Relaxed surfaces of NdAc3Be4O10 (P1)

Miller indices refer to the conventional cell with roughly a = 5.3 Å, b = 5.3 Å, c = 7.6 Å, alpha = 88.2°, beta = 88.1°, gamma = 89.0°. A slab's termination, or an adsorbate's site, needn't be the most stable one. Unless it was free, the lattice is the bulk crystal's, which may come from another functional.

A (001) slab (12 Ac, 16 Be, 4 Nd and 40 O atoms), relaxed in r2SCAN with the first 32 atoms held:
72
Lattice="7.4785 0 0 -0.0575 7.6056 0 0 0 30.9374" pbc="T T F"
O 4.789 0.224 12.935
O 1.021 4.027 12.935
Be 5.24 3.569 13.319
Be 1.472 7.372 13.319
O 3.607 3.266 13.449
O 7.317 7.068 13.449
O 1.74 1.412 13.62
O 5.451 5.215 13.62
Be 2.012 3.062 13.763
Be 5.723 6.865 13.763
O 6.125 2.597 14.221
O 2.357 6.399 14.221
Ac 3.907 1.266 15.071
Ac 0.139 5.069 15.071
O 1.865 3.262 15.469
O 5.575 7.065 15.469
Ac 0.159 1.429 15.869
Ac 3.869 5.231 15.869
O 6.335 3.757 16.839
O 2.567 7.559 16.839
Be 2.075 3.358 17.16
Be 5.785 7.161 17.16
O 3.693 3.117 17.376
O 7.404 6.92 17.376
O 5.497 1.183 17.47
O 1.729 4.986 17.47
Be 5.286 2.878 17.659
Be 1.518 6.68 17.659
O 1.262 2.275 17.977
O 4.973 6.078 17.977
Nd 3.38 1.087 18.825
Nd 7.09 4.889 18.825
O 1.929 3.668 8.051
Ac 0.365 1.962 8.428
Ac 3.384 5.658 8.362
O 2.191 0.058 8.861
O 6.384 3.796 9.226
Be 2.127 3.695 9.669
O 5.35 1.433 9.959
Be 5.224 3.123 10.035
O 3.682 3.622 10.006
Be 5.709 7.559 9.991
O 1.711 5.324 10.078
Be 1.361 7.026 10.093
O 7.234 7.328 10.055
O 4.804 6.352 10.176
O 1.316 2.568 10.451
Nd 7.071 5.067 11.086
Nd 3.389 1.554 11.371
O 5.529 3.398 11.713
O 1.832 7.382 11.65
Ac 7.141 1.575 12.135
Ac 3.359 5.417 12.094
O 5.503 3.077 19.268
O 1.837 6.941 19.26
Ac 7.108 1.286 19.73
Ac 3.391 5.111 19.744
O 4.73 7.483 20.475
O 1.024 3.69 20.581
O 7.328 6.631 20.747
Be 5.206 3.272 20.921
Be 1.457 7.108 20.885
Be 2.07 2.624 20.988
O 3.575 2.91 21.019
O 5.59 4.873 20.97
O 1.813 1.116 21.098
Be 5.76 6.472 21.251
O 6.001 2.322 21.88
O 2.182 6.167 21.911
Ac 4.205 0.762 22.529
Ac 0.105 4.94 22.476
O 5.764 6.688 22.849

A (001) slab (6 Ac, 8 Be, 2 Nd and 20 O atoms), relaxed in r2SCAN with the first 13 atoms held:
36
Lattice="5.3131 0 0 0.0903 5.3527 0 0 0 30.6167" pbc="T T F"
O 4.49 2.571 12.53
Ac 1.678 1.912 13.379
O 1.766 4.409 13.777
Ac 4.27 4.469 14.177
O 3.513 1.911 15.148
Be 1.551 4.493 15.469
O 0.503 0.467 15.684
O 0.627 3.109 15.779
Be 4.875 1.774 15.968
O 2.894 4.668 16.286
Nd 2.175 1.66 17.133
O 4.534 1.76 17.578
Ac 4.752 4.224 17.939
Be 1.272 4.219 8.236
O 0.267 0.124 8.318
O 0.591 2.785 8.361
Be 5.015 1.508 8.507
O 2.639 4.551 8.809
Nd 1.903 1.297 9.799
O 4.204 1.572 9.89
Ac 4.447 4.029 10.237
O 1.838 3.256 11.293
Be 4.417 1.273 11.628
O 0.497 0.343 11.659
O 3.102 0.279 11.902
Be 1.813 4.628 12.088
O 2.231 3.455 18.826
O 0.941 0.569 19.117
Be 4.819 1.457 19.192
O 3.58 0.396 19.676
Be 2.128 4.831 19.667
O 4.906 2.814 20.043
Ac 2.086 2.089 20.935
O 1.924 4.613 21.314
Ac 4.557 4.461 21.831
O 3.859 2.435 22.551

A (110) slab (9 Ac, 12 Be, 3 Nd and 30 O atoms), relaxed in r2SCAN with the first 23 atoms held:
54
Lattice="7.4785 0 0 -0.034 7.5761 0 0 0 26.855" pbc="T T F"
O 4.88 3.462 11.259
O 2.716 7.375 11.357
Be 5.968 0.137 11.741
Be 1.621 3.866 11.699
O 1.929 2.254 11.874
O 5.724 6.027 11.911
O 0.108 0.363 11.972
O -0.012 4.009 11.997
Be 1.701 0.656 12.199
Be 5.872 4.332 12.187
O 2.507 4.81 12.631
O 5.156 1.001 12.787
Ac 3.541 2.697 13.734
Ac 4.018 6.508 13.725
O 5.6 4.262 13.841
O 1.913 0.542 13.9
Nd 7.273 1.9 13.937
Ac 0.288 5.718 13.923
O 1.17 3.63 15.058
O 6.484 7.542 15.156
Be 2.258 0.304 15.54
Be 5.389 4.034 15.498
O 5.697 2.422 15.673
O 5.608 2.122 8.187
Be 5.167 3.605 8.189
O 1.94 5.903 8.202
Be 2.312 7.417 8.216
O 3.643 3.785 8.306
O 3.833 0.137 8.357
Be 2.31 4.453 8.498
Be 5.194 0.722 8.551
O 1.366 0.821 8.944
O 6.147 4.637 8.873
O 5.729 0.302 10.026
Ac 7.191 2.443 9.998
O 1.777 4.036 9.976
Ac 0.29 6.231 9.979
Nd 3.374 1.9 10.07
Ac 4.079 5.674 10.122
O 3.854 0.573 15.719
O 3.767 4.322 15.717
O 1.936 6.225 15.737
Be 5.48 0.765 16.029
Be 2.138 4.476 16.023
O 6.299 4.946 16.489
O 1.394 1.188 16.587
Ac 7.181 2.953 17.554
O 1.845 4.338 17.641
Ac 0.427 6.784 17.565
O 5.705 0.555 17.654
Nd 3.553 1.704 17.829
Ac 4.084 5.547 17.898
O 4.944 3.434 18.638
O 2.626 7.382 18.712

A (-111) slab (12 Ac, 16 Be, 4 Nd and 40 O atoms), relaxed in r2SCAN with the first 26 atoms held:
72
Lattice="7.6058 0 0 -3.4973 8.4582 0 0 0 29.2666" pbc="T T F"
Nd 5.821 3.114 12.41
Be 4.169 5.977 12.534
O 3.793 1.67 12.762
O -1.789 5.976 12.852
Be -0.146 5.806 13.186
Ac 1.68 0.236 13.263
O -0.04 4.221 13.633
Ac 2.147 7.977 13.612
O 3.196 5.676 13.784
O -0.658 1.678 13.979
Be 3.539 2.199 14.305
O 1.909 2.625 14.465
Be 0.213 2.883 14.558
O 0.146 6.652 14.592
O 4.616 3.296 14.675
O 3.634 0.779 15.249
O -2.997 7.891 15.343
Ac -1.981 5.5 15.389
Nd 1.989 4.783 15.756
Be 0.338 7.646 15.88
O -0.039 3.34 16.108
O 1.985 7.645 16.198
Be 3.629 7.475 16.532
Ac 5.454 1.905 16.609
Ac 1.813 1.188 16.958
O 3.735 5.891 16.979
O 0.546 3.086 7.982
Be 0.932 4.455 8.615
O 0.342 5.882 8.581
Ac 5.988 2.633 8.763
O 4.74 4.633 8.751
Nd 1.841 1.636 9.28
O 0.016 0.119 9.367
O 2.137 4.34 9.604
Be 3.717 4.17 9.851
Ac 2.017 6.981 9.885
Ac -1.554 6.196 10.1
O 3.862 2.562 10.22
O 3.38 0.005 10.294
O -0.74 3.895 10.547
Be 7.352 0.51 10.926
O 5.782 0.995 11.101
Be 4.153 1.212 11.057
O 3.992 4.971 11.299
O 0.892 1.61 11.358
O 3.953 7.578 11.903
O 0.852 6.251 12
Ac 1.885 3.89 12.074
O -0.556 7.44 17.197
O 3.194 3.308 17.496
Be -0.248 3.949 17.633
O 5.73 4.39 17.77
O 3.896 8.413 17.777
Be 4.097 4.558 17.958
O 0.886 5.043 17.972
O -0.158 2.69 18.585
Ac 2 7.208 18.682
Nd -1.672 6.489 19.083
O 4.547 1.101 19.154
O 1.927 0.746 19.642
O 3.996 4.942 19.632
Be 3.38 0.377 19.856
Ac 1.695 3.454 19.866
Ac 5.863 2.862 20.351
O 0.101 7.417 20.418
Be 0.608 0.443 20.516
O 4.221 7.377 20.537
O -0.463 4.913 20.669
Be 3.5 6.021 20.702
Be 0.526 6.046 21.002
O 2.037 5.741 21.077
O 0.068 1.714 21.168

A (011) slab (9 Ac, 12 Be, 3 Nd and 30 O atoms), relaxed in r2SCAN with the first 18 atoms held:
54
Lattice="5.3131 0 0 -0.1726 9.1511 0 0 0 28.1883" pbc="T T F"
O 3.168 7.278 12.327
Be 4.53 6.523 12.675
Be 1.634 2.214 12.867
Nd 1.83 5.495 13.236
O 0.375 3.035 13.517
O 1.594 0.665 13.623
O 3.005 2.87 13.579
O 4.189 5.183 13.568
O 0.282 7.43 13.672
Ac 4.097 0.367 13.897
Be 4.33 3.68 14.235
Be 1.206 8.464 14.643
O 2.549 7.886 15.247
O 1.726 5.129 15.685
Ac 1.596 2.599 15.761
O 4.408 3.672 15.828
Ac 4.407 6.27 15.809
O 0.248 9.031 15.861
O 3.117 4.367 8.025
Be 4.318 3.654 8.517
Be 1.506 8.383 8.736
O 0.597 0.294 8.968
O 4.135 2.215 9.049
Nd 1.755 2.574 9.012
O 2.959 8.837 9.048
O 1.248 6.902 9.213
O 0.191 4.363 9.281
Ac 3.77 6.425 9.3
Be 4.383 0.652 9.543
Be 1.085 5.511 10.177
O 2.441 4.882 10.768
O 4.427 0.67 11.267
O 1.706 2.148 11.266
Ac 4.317 3.23 11.426
O 0.129 6.023 11.408
Ac 1.319 8.705 11.383
O 3.47 1.118 16.525
Be 4.802 0.416 17.059
Be 1.692 5.23 17.319
Nd 1.962 8.639 17.647
O 0.533 1.332 17.964
O 0.334 5.967 17.979
O 2.934 6.063 17.997
O 1.718 3.726 18.09
O 4.291 8.277 18.091
Ac 4.262 3.408 18.338
Be 4.292 6.715 18.689
Be 1.51 2.288 19.077
O 2.93 1.602 19.317
O 1.5 8.191 19.964
Ac 4.774 0.281 20.226
O 0.41 2.572 20.2
Ac 1.522 5.942 20.161
O 4.344 6.493 20.257

A (10-1) slab (9 Ac, 12 Be, 3 Nd and 30 O atoms), relaxed in r2SCAN with the first 21 atoms held:
54
Lattice="5.3535 0 0 0.3031 9.3984 0 0 0 28.6454" pbc="T T F"
Ac 3.877 4.304 12.117
O 1.409 3.909 12.189
O 4.315 8.579 12.178
O 5.538 6.217 12.377
Ac 1.816 8.231 12.377
O 1.543 1.345 12.806
Be 4.561 7.227 13.218
Be 1.429 2.814 13.418
O 3.177 6.575 13.73
Ac 4.113 0.987 13.956
O 0.138 3.157 14.362
O 2.782 3.28 14.37
O 5.541 7.915 14.394
Nd 1.359 5.303 14.833
O 2.522 9.207 15.136
Be 4.181 3.564 15.279
Be 1.208 8.448 15.626
O 4.378 5.016 15.873
Ac 3.966 7.454 16.396
O 4.101 2.33 16.456
O 1.499 7.058 16.467
O 4.138 5.259 7.935
Ac 1.661 4.945 8.119
O 0.27 3.01 8.605
O 1.655 7.444 8.606
Be 4.424 3.998 8.969
Ac 4.262 7.166 9.446
Be 1.649 8.737 9.399
O 3.034 3.571 9.669
O 2.633 0.007 10.086
O 0.382 9.295 10.115
O 5.445 5.028 10.173
Nd 1.327 2.117 10.41
Be 4.087 0.363 10.936
O 2.509 6.141 11.008
Be 1.139 5.362 11.337
O 4.245 1.785 11.707
Ac 1.562 2.012 16.371
O 0.336 9.37 16.861
O 1.677 4.478 17.217
Be 4.332 1.069 17.506
Be 1.452 5.95 17.737
O 2.99 0.419 18.1
Ac 4.052 4.183 18.22
O 5.456 6.343 18.576
O 2.86 6.567 18.744
O 5.342 1.874 18.769
Nd 1.402 8.494 18.899
Be 4.255 6.999 19.327
Be 1.292 1.95 19.672
O 2.522 2.845 19.665
O 4.617 8.214 20.127
O 1.347 0.69 20.612
Ac 3.801 1.006 20.627

A (101) slab (9 Ac, 12 Be, 3 Nd and 30 O atoms), relaxed in r2SCAN with the first 18 atoms held:
54
Lattice="5.3535 0 0 0.1238 9.1004 0 0 0 28.4106" pbc="T T F"
O 1.756 4.082 12.325
Nd 1.483 6.474 12.318
O 0.308 9.094 12.342
Ac 4.327 2.879 12.38
O 4.502 5.398 12.403
O 3.301 7.945 13.139
Be 4.684 8.647 13.577
Be 1.642 4.007 13.914
Ac 1.816 0.68 14.235
O 4.315 0.986 14.494
O 1.622 5.536 14.525
O 0.351 3.236 14.558
O 0.312 7.776 14.625
O 2.995 3.271 14.677
Ac 4.09 5.738 14.873
Be 4.394 2.513 15.253
Be 1.332 6.8 15.545
O 2.646 7.52 16.092
O 0.138 2.871 7.949
Ac 4.548 6.025 7.926
O 1.694 6.181 8.045
O 4.688 8.304 8.01
Nd 1.028 0.779 8.09
O 2.985 1.913 8.819
Be 4.388 2.629 9.076
Be 1.615 6.879 9.487
Ac 1.683 3.794 9.803
O 4.224 4.034 9.999
O 1.564 8.52 9.958
O 0.117 1.644 10.215
O 0.216 6.297 10.189
O 2.919 6.297 10.35
Ac 3.983 8.708 10.476
Be 4.279 5.518 10.852
Be 1.125 0.66 11.142
O 2.434 1.34 11.718
Nd 1.546 3.444 16.731
O 1.829 1.112 16.803
O 4.565 2.446 16.832
O 0.372 6.25 16.755
Ac 4.572 8.992 16.754
O 3.38 4.969 17.478
Be 4.763 5.713 17.977
Be 1.763 0.935 18.504
O 0.432 4.686 18.782
Ac 2.055 6.747 18.769
O 4.502 7.046 18.932
O 0.515 0.045 19.001
O 1.644 2.514 19.027
O 3.242 0.306 19.059
Ac 4.144 2.879 19.24
Be 4.633 8.523 19.352
Be 1.551 3.968 19.576
O 2.696 4.638 20.214

A (112) slab (12 Ac, 16 Be, 4 Nd and 40 O atoms), relaxed in r2SCAN with the first 28 atoms held:
72
Lattice="7.4785 0 0 -0.0916 10.4957 0 0 0 26.7159" pbc="T T F"
Be 5.298 5.213 11.62
Nd 3.471 2.237 11.74
Be 5.843 10.471 11.692
Ac 0.197 7.516 11.752
O 3.664 5.096 11.929
O -0.017 10.46 12.015
Ac 7.217 2.935 12.178
Ac 3.927 8.204 12.188
Be 2.07 5.182 12.294
Be 1.667 0.003 12.384
O 6.183 5.19 12.947
O 5.03 10.31 13.039
O 1.895 1.34 13.316
O 1.922 6.551 13.331
O 1.798 3.936 13.385
O 1.787 9.188 13.475
O 4.846 2.619 13.767
O 6.393 7.882 13.924
Be 1.587 2.579 14.363
Be 2.132 7.837 14.434
Ac 3.965 4.881 14.495
Nd 7.148 10.098 14.483
O 7.432 2.462 14.671
O 3.751 7.825 14.757
Ac 3.507 0.3 14.92
Ac 0.216 5.569 14.931
Be 5.838 2.547 15.036
Be 5.344 7.864 15.126
O 1.984 4.236 8.285
O 1.44 9.506 8.272
O 6.468 2.588 8.525
O 4.659 7.764 8.473
Be 1.19 8.173 8.99
Ac 3.671 9.928 9.009
Be 2.365 2.999 9.108
Nd 7.424 4.715 9.094
O 7.372 7.353 9.117
O 3.757 2.417 9.285
Ac 0.089 0.615 9.373
Ac 3.511 5.793 9.377
Be 5.828 7.749 9.512
Be 5.313 2.641 9.59
O 2.312 7.825 10.075
O 1.357 2.512 10.21
O 5.572 4.024 10.502
O 5.69 9.233 10.476
O 5.585 1.361 10.803
O 5.471 6.633 10.759
O 1.085 5.238 11.038
O 2.64 10.478 11.163
O 2.517 2.611 15.662
O 1.247 7.755 15.737
O 5.615 1.137 15.945
O 5.56 6.45 15.99
O 5.564 3.786 16.175
O 5.687 9.07 16.169
O 1.257 0.02 16.581
O 2.457 5.299 16.665
Be 5.251 10.405 17.13
Be 5.88 5.367 17.196
Nd 3.61 7.354 17.276
Ac 0.065 2.078 17.359
O 3.649 10.106 17.39
O -0.037 5.215 17.475
Be 2.441 0.383 17.648
Ac 3.66 3.399 17.744
Be 1.349 5.791 17.704
Ac 0.042 8.557 17.755
O 6.402 0.156 18.264
O 4.763 5.537 18.265
O 2.175 1.632 18.481
O 1.742 7.018 18.535

A (11-2) slab (12 Ac, 16 Be, 4 Nd and 40 O atoms), relaxed in r2SCAN with the first 22 atoms held:
72
Lattice="7.4785 0 0 0.0235 10.9693 0 0 0 26.0018" pbc="T T F"
O 1.866 1.426 11.848
O 1.913 7.001 11.843
O 5.697 9.585 11.82
O 5.758 4.115 11.857
Ac 4.052 5.718 12.833
Ac 7.285 0.223 12.854
O 6.518 7.455 13.148
O 4.914 1.813 13.163
Be 1.655 2.409 13.201
Be 5.906 3.083 13.23
O 2.541 3.736 13.219
Be 2.258 7.965 13.191
O 3.876 8.289 13.201
Be 5.469 8.657 13.161
O 0.022 2.719 13.317
O 1.445 9.313 13.347
Ac 0.322 5.285 13.522
Nd 3.563 10.758 13.553
O 1.963 1.368 14.444
O 5.634 4.179 14.472
O 2.048 6.868 14.481
O 5.681 9.754 14.467
O 7.116 2.157 7.919
O 4.343 7.488 7.973
O 1.73 9.029 7.963
O 2.424 3.558 8.109
O 4.472 1.966 8.24
Be 2.976 2.13 8.21
Be 5.763 2.729 8.232
Be 1.046 7.686 8.21
O 7.022 7.717 8.343
Be 5.606 8.206 8.311
Ac 0.076 10.789 8.39
Nd 3.814 5.376 8.615
O 2.135 1.169 9.212
O 5.751 4.067 9.241
O 1.791 6.682 9.191
O 5.527 9.518 9.289
Ac 0.723 3.218 9.76
Ac 3.198 8.667 9.853
O 6.232 0.894 10.608
Be 6.064 5.092 10.593
Be 1.705 5.926 10.629
O 5.138 6.428 10.638
O 1.08 10.069 10.605
Be 5.324 10.542 10.611
Be 2.12 0.345 10.654
O 2.81 4.753 10.685
Ac 4.226 2.387 10.777
Nd 7.09 7.897 10.778
O 0.151 5.471 10.911
O 3.705 10.855 11.06
Ac 3.514 3.049 15.362
Ac 0.405 8.561 15.385
O 0.04 0.122 15.781
Be 1.631 0.485 15.842
Nd 7.238 2.501 15.799
Be 5.461 5.111 15.928
O 3.872 5.513 15.872
Be 2.289 5.912 15.871
Ac 4.182 8 15.853
Be 5.959 10.708 15.919
O 1.3 4.554 15.999
O 2.651 10.13 16.022
O 6.335 6.513 16.131
O 5.13 1.159 16.167
O 1.987 1.578 17.019
O 1.86 6.995 17.038
O 6.032 4.051 17.076
O 5.45 9.684 17.12
Ac 3.768 0.24 17.827
Ac 0.175 5.574 17.828

A (1-10) slab (9 Ac, 12 Be, 3 Nd and 30 O atoms), relaxed in r2SCAN with the first 22 atoms held:
54
Lattice="7.5762 0 0 -0.3352 7.5984 0 0 0 26.726" pbc="T T F"
O 4.313 3.134 11.348
Be 7.384 0.227 11.639
Be 3.669 7.381 11.72
O 5.7 0.058 11.858
O 1.76 3.896 11.931
O 0.048 1.87 11.971
O 3.6 5.728 12.005
Be 0.163 3.573 12.168
Be 3.373 4.073 12.23
O 0.341 6.786 12.456
O 3.139 0.717 12.709
Ac 5.23 1.86 13.572
Ac 5.853 5.856 13.576
O -0.124 3.811 13.761
O 3.523 3.788 13.865
Nd 1.414 1.849 14.083
Ac 2.045 5.852 14.071
O 7.061 0.636 14.856
O 4.162 6.962 15.087
Be 7.234 4.055 15.378
Be 3.853 3.61 15.46
O 5.549 3.887 15.597
O 5.498 3.822 8.122
Be 3.988 3.388 8.21
Be 7.018 4.218 8.182
O 3.844 1.841 8.32
O 7.236 5.736 8.34
O 1.613 7.522 8.284
Be 3.314 0.416 8.58
Be 0.205 7.151 8.559
O 0.365 3.279 8.99
O 3.081 4.328 9.062
Ac 5.94 2.04 9.884
Ac 5.099 5.596 9.896
O 7.571 0.089 9.958
O 3.459 7.546 10.049
Nd 1.295 5.457 10.187
Ac 2.102 2.043 10.273
O 6.813 4.462 11.229
O 1.919 0.108 15.701
O -0.102 5.677 15.716
O 3.765 1.974 15.781
Be -0.041 7.366 15.903
Be 3.536 0.321 16.027
O 0.489 2.978 16.218
O 2.972 4.598 16.411
Ac 6.055 1.906 17.195
Ac 5.112 5.639 17.336
O 7.125 7.48 17.533
O 3.449 7.532 17.639
Nd 1.483 6.11 17.714
Ac 2.404 2.664 17.937
O 4.703 3.466 18.38
O 1.281 4.365 18.955
